Relaxed surfaces of LaNaTc2O6 (Pmc21)

Miller indices refer to the conventional cell with roughly a = 7.8 Å, b = 5.5 Å, c = 5.5 Å. A slab's termination, or an adsorbate's site, needn't be the most stable one. Unless it was free, the lattice is the bulk crystal's, which may come from another functional.

A (011) slab (6 La, 6 Na, 36 O and 12 Tc atoms), relaxed in r2SCAN with the first 20 atoms held:
60
Lattice="7.8398 0 0 0 7.8236 0 0 0 25.9264" pbc="T T F"
Na 4.859 3.912 11.74
Na 0.87 3.912 11.809
O 3.17 1.593 11.866
O 6.593 2.189 11.869
O 6.593 5.635 11.869
O 3.17 6.231 11.866
La 1.123 0 11.963
La 5.013 0 11.993
O 7.109 0 13.521
O 1.002 2.189 13.543
O 1.002 5.635 13.543
O 3.319 3.912 13.588
Tc 2.955 2.048 13.835
Tc 6.888 2.048 13.822
Tc 2.955 5.776 13.835
Tc 6.888 5.776 13.822
O 4.919 1.593 14.04
O 4.919 6.231 14.04
O 2.654 0 14.057
O 6.641 3.912 14.187
O 6.996 1.483 7.929
O 2.754 1.861 7.882
O 2.755 5.963 7.882
O 6.996 6.34 7.929
La 1.09 0 8.103
La 5.095 0 8.141
Na 1.217 3.912 8.093
Na 4.634 3.912 8.129
O 4.931 2.154 9.593
O 7.221 3.912 9.579
O 4.931 5.67 9.593
O 3.293 0 9.758
Tc 2.975 1.997 9.84
Tc 2.975 5.826 9.84
Tc 6.886 2.03 9.86
Tc 6.886 5.793 9.86
O 2.712 3.912 9.984
O 1.006 1.567 10.064
O 1.006 6.256 10.064
O 6.565 0 10.168
Na 0.901 3.912 15.73
O 7.114 1.639 15.786
O 2.656 2.22 15.805
Na 4.886 3.912 15.839
O 2.657 5.603 15.805
O 7.113 6.184 15.786
La 5.034 0 15.988
La 1.102 0 16.055
O 3.112 0 17.411
O 4.951 2.074 17.507
O 4.951 5.749 17.507
O 7.077 3.912 17.628
Tc 6.947 2.009 17.662
Tc 2.978 2.077 17.663
Tc 2.978 5.746 17.663
Tc 6.947 5.815 17.662
O 6.764 0 17.808
O 1.039 1.765 17.908
O 1.039 6.058 17.908
O 2.901 3.912 18.118

A (210) slab (8 La, 8 Na, 48 O and 16 Tc atoms), relaxed in r2SCAN:
80
Lattice="5.5478 0 0 0 13.5625 0 0 0 29.8579" pbc="T T F"
O 0.93 10.652 8.712
Tc 2.652 11.235 8.711
O 3.016 13.005 8.82
O 3.9 10.036 9.171
Na 0.038 13.297 9.369
O 2.641 5.274 9.584
La 0.24 5.662 9.561
Tc 0.015 9.068 9.623
O 1.513 7.847 9.68
O 4.424 7.524 9.99
O 1.589 1.339 10.339
O 4.24 1.181 10.516
O 5.477 3.78 10.725
Tc 2.81 13.496 10.835
La 2.966 3.271 10.879
Tc 2.791 6.807 10.939
O 0.223 9.698 11.352
Na 2.692 10.158 11.4
O 1.211 12.397 11.409
O 4.028 12.093 11.633
O 1.12 6.034 11.764
O 3.926 5.611 12.031
O 2.89 8.166 12.348
La 0.182 1.195 12.359
Tc 0.026 11.284 12.481
Tc 5.533 4.578 12.59
O 2.721 0.768 12.714
Na 5.36 7.784 12.695
O 1.569 3.33 12.882
O 4.325 3.048 13.095
O 1.573 10.489 13.577
O 4.309 10.246 13.725
O 5.509 12.775 13.864
Na 2.634 5.685 14.078
Tc 2.793 8.929 14.115
Tc 2.784 2.314 14.169
La 2.945 12.431 14.153
O 0.089 5.309 14.391
O 1.183 7.922 14.656
O 3.981 7.579 14.898
O 1.207 1.436 14.96
O 3.957 1.092 15.202
O 2.863 3.706 15.467
Tc 0.019 0.086 15.743
Tc 0.01 6.701 15.689
La 0.171 10.146 15.705
Na 5.408 3.33 15.779
O 2.735 9.802 15.994
O 1.535 12.331 16.133
O 4.346 12.088 16.281
O 1.551 5.967 16.762
O 4.343 5.684 16.976
O 5.495 8.247 17.144
Na 2.586 1.23 17.163
Tc 2.759 4.436 17.268
Tc 2.8 11.293 17.377
O 0.116 0.849 17.51
La 2.956 7.819 17.499
O 1.152 3.403 17.827
O 3.894 2.981 18.093
O 1.254 10.484 18.225
O 3.985 10.18 18.449
Na 5.466 12.419 18.458
O 2.997 12.88 18.506
Tc 0.018 2.207 18.919
La 0.192 5.743 18.979
Tc 0.037 9.082 19.023
O 2.703 5.235 19.133
O 1.466 7.834 19.342
O 4.363 7.676 19.519
O 1.65 1.49 19.868
O 4.287 1.167 20.178
Tc 2.789 13.509 20.235
La 3.014 3.353 20.297
O 5.415 3.741 20.274
Na 2.812 9.28 20.488
O 1.126 12.541 20.687
O 0.242 9.572 21.038
Tc 5.426 11.342 21.146
O 3.704 11.926 21.146

A (011) slab (6 La, 6 Na, 36 O and 12 Tc atoms), relaxed in r2SCAN with the first 20 atoms held:
60
Lattice="7.8398 0 0 0 7.8236 0 0 0 25.8719" pbc="T T F"
O 7.109 0 11.74
O 1.002 2.189 11.762
O 3.319 3.912 11.807
O 1.002 5.635 11.762
Tc 6.888 2.048 12.041
Tc 6.888 5.776 12.041
Tc 2.955 2.048 12.055
Tc 2.955 5.776 12.055
O 2.654 0 12.276
O 4.919 1.593 12.259
O 4.919 6.231 12.259
O 6.641 3.912 12.406
Na 0.945 3.912 13.879
Na 4.796 3.912 13.948
O 7.096 1.593 14.005
O 2.679 2.189 14.008
O 2.679 5.635 14.008
O 7.096 6.231 14.005
La 1.099 0 14.132
La 5.049 0 14.102
O 6.871 3.912 7.839
O 4.958 1.805 8
O 4.958 6.019 7.999
O 2.872 0 8.064
Tc 3.032 1.984 8.228
Tc 3.032 5.84 8.228
Tc 6.896 2.061 8.258
O 3.095 3.912 8.274
Tc 6.896 5.763 8.258
O 1.026 2.007 8.408
O 1.026 5.817 8.409
O 7 0 8.556
Na 4.865 3.912 9.928
La 1.131 0 9.988
La 5.058 0 9.997
Na 1.076 3.912 9.953
O 3.184 1.625 10.107
O 6.516 2.234 10.105
O 6.516 5.589 10.105
O 3.184 6.199 10.107
O 3.233 0 15.685
O 4.928 2.159 15.906
O 4.927 5.666 15.907
O 6.566 0.001 16.044
Tc 2.956 2.031 16.021
Tc 6.897 2 16.047
O 7.171 3.913 16.017
Tc 2.955 5.793 16.021
Tc 6.896 5.825 16.047
O 1.009 1.551 16.158
O 1.008 6.274 16.16
O 2.72 3.912 16.411
Na 4.966 3.912 17.564
Na 0.838 3.91 17.76
La 4.895 7.821 17.8
La 1.014 0.002 17.932
O 3.03 1.493 17.977
O 6.855 1.727 18.027
O 6.847 6.096 18.027
O 3.03 6.33 17.978

A (100) slab (4 La, 4 Na, 24 O and 8 Tc atoms, net moment 1 μB), relaxed in r2SCAN with the first 18 atoms held:
40
Lattice="5.5392 0 0 0 5.5478 0 0 0 29.5641" pbc="T T F"
La 4.133 0.166 11.732
O 4.533 2.729 11.732
La 1.406 2.94 11.732
O 1.006 5.503 11.732
O 2.618 1.546 13.324
O 2.921 4.32 13.324
Tc 1.375 0.012 13.78
Tc 4.164 2.786 13.78
O 5.337 1.197 13.92
O 0.202 3.971 13.92
O 1.808 0.095 15.644
Na 1.336 2.652 15.644
O 3.731 2.868 15.644
Na 4.203 5.426 15.644
O 5.337 1.197 17.367
O 0.202 3.971 17.367
Tc 1.375 0.012 17.507
Tc 4.164 2.786 17.507
O 1.757 0.156 7.845
O 3.793 2.93 7.844
Na 1.486 2.586 7.92
Na 4.065 5.362 7.919
O 5.301 1.176 9.538
O 0.243 3.949 9.538
Tc 4.167 2.766 9.606
Tc 1.376 5.54 9.606
O 2.591 1.544 10.101
O 2.951 4.318 10.101
O 2.61 1.546 18.005
O 2.911 4.325 18.012
O 4.566 2.714 19.483
O 0.986 0.007 19.596
La 4.079 0.166 19.63
La 1.387 2.905 19.611
O 2.683 1.496 21.239
O 2.768 4.276 21.227
Tc 1.273 0.074 21.509
Tc 4.145 2.854 21.685
O 5.46 1.407 21.769
O 0.007 4.201 21.757

A (111) slab (6 La, 6 Na, 36 O and 12 Tc atoms), relaxed in r2SCAN with the first 24 atoms held:
60
Lattice="7.8398 0 0 3.9138 8.7507 0 0 0 26.2158" pbc="T T F"
O 3.183 4.934 11.164
Na 4.859 0.479 11.325
Na 0.87 0.447 11.387
O 6.568 4.694 11.644
O 6.593 1.961 12.212
O 4.916 6.881 12.165
O 8.833 6.125 12.342
Tc 6.869 6.624 12.363
Tc 10.802 6.63 12.351
O 3.17 2.496 12.476
O 7.233 8.401 12.977
La 5.013 3.863 13.303
La 8.963 3.876 13.276
O 10.555 8.133 13.512
O 1.002 1.211 13.708
O 3.17 5.343 13.903
Tc 2.955 1.206 14.033
Tc 6.888 1.212 14.021
O 6.593 5.875 14.173
O 4.919 1.522 14.42
O 7.109 3.178 14.669
Na 4.859 7.473 14.829
Na 8.71 7.442 14.891
O 2.654 2.938 15.148
Na 8.688 2.501 8.198
O 3.026 6.405 8.423
O 8.829 8.256 8.675
O 2.613 3.778 8.795
O 5.005 8.045 8.865
O 7.078 4.29 8.959
Tc 10.886 8.243 8.981
Tc 6.99 8.398 9.055
O 7.129 1.417 9.42
La 4.969 5.478 9.547
La 9.032 5.552 9.675
O 2.686 1.203 9.927
O 4.899 3.018 10.241
O 7.026 6.982 10.305
Tc 2.963 3.023 10.494
Tc 6.848 3.005 10.482
O 10.486 7.769 10.764
O 8.822 3.249 10.913
O 2.673 0.117 15.662
O 4.94 4.411 15.786
O 8.868 5.002 15.802
Tc 2.969 4.809 15.868
Tc 6.916 4.822 15.917
O 7.121 0.87 16.082
O 3.397 6.571 16.573
La 4.877 2.236 16.805
O 6.676 6.368 17.047
La 1.188 2.403 17.093
Tc 10.826 8.198 17.28
O 8.886 8.326 17.285
O 6.904 3.501 17.445
Tc 6.825 8.283 17.421
O 3.024 3.964 17.596
O 4.87 8.485 17.878
O 3.094 1.347 18.084
Na 4.872 5.476 18.095

A (100) slab (8 La, 8 Na, 48 O and 16 Tc atoms), relaxed in r2SCAN:
80
Lattice="5.5478 0 0 0 11.0785 0 0 0 31.2872" pbc="T T F"
O 2.936 7.426 7.904
O 0.162 9.194 7.903
Na 5.324 6.947 7.973
Na 2.55 9.672 7.973
O 1.287 0.119 9.463
O 4.06 5.421 9.464
O 1.266 5.727 9.499
O 4.04 10.891 9.499
Tc 2.785 1.392 9.628
Tc 0.011 4.148 9.628
Tc 2.777 6.885 9.581
Tc 0.004 9.733 9.581
O 4.291 2.658 10.049
O 1.517 2.882 10.049
O 4.27 8.172 10.136
O 1.496 8.447 10.135
La 0.17 1.405 11.707
La 2.944 4.136 11.707
O 2.745 6.542 11.693
La 0.152 6.962 11.732
La 2.926 9.657 11.732
O 5.519 10.077 11.693
O 2.718 0.967 11.797
O 5.492 4.574 11.797
O 4.331 2.608 13.298
O 1.557 2.932 13.298
O 4.319 8.156 13.312
O 1.545 8.463 13.311
Tc 2.785 1.373 13.779
Tc 0.011 4.167 13.779
Tc 2.784 6.908 13.768
Tc 0.01 9.71 13.768
O 1.174 0.222 13.928
O 3.948 5.318 13.928
O 1.19 5.749 13.922
O 3.963 10.869 13.922
Na 5.42 1.336 15.646
Na 2.647 4.203 15.646
Na 5.42 6.875 15.641
O 2.865 7.337 15.628
O 0.091 9.282 15.628
Na 2.646 9.743 15.641
O 2.865 1.797 15.66
O 0.091 3.742 15.659
O 1.189 0.209 17.365
O 3.964 5.329 17.365
O 1.174 5.76 17.359
O 3.948 10.857 17.359
Tc 2.784 1.368 17.519
Tc 0.01 4.17 17.519
Tc 2.785 6.912 17.508
Tc 0.011 9.705 17.508
O 4.319 2.616 17.976
O 1.545 2.923 17.976
O 4.331 8.147 17.989
O 1.558 8.47 17.989
O 2.718 6.505 19.49
O 5.492 10.112 19.49
O 2.745 1.002 19.594
La 0.152 1.422 19.555
La 2.926 4.116 19.555
O 5.518 4.537 19.594
La 0.17 6.943 19.58
La 2.944 9.674 19.58
O 4.27 2.632 21.152
O 1.496 2.907 21.152
O 4.291 8.197 21.238
O 1.517 8.42 21.238
Tc 2.777 1.345 21.707
Tc 0.003 4.193 21.706
Tc 2.785 6.93 21.659
Tc 0.011 9.686 21.659
O 1.266 0.187 21.788
O 4.04 5.351 21.789
O 1.286 5.657 21.823
O 4.061 10.96 21.824
Na 5.324 1.406 23.314
Na 2.55 4.132 23.314
O 2.936 1.885 23.384
O 0.162 3.653 23.384
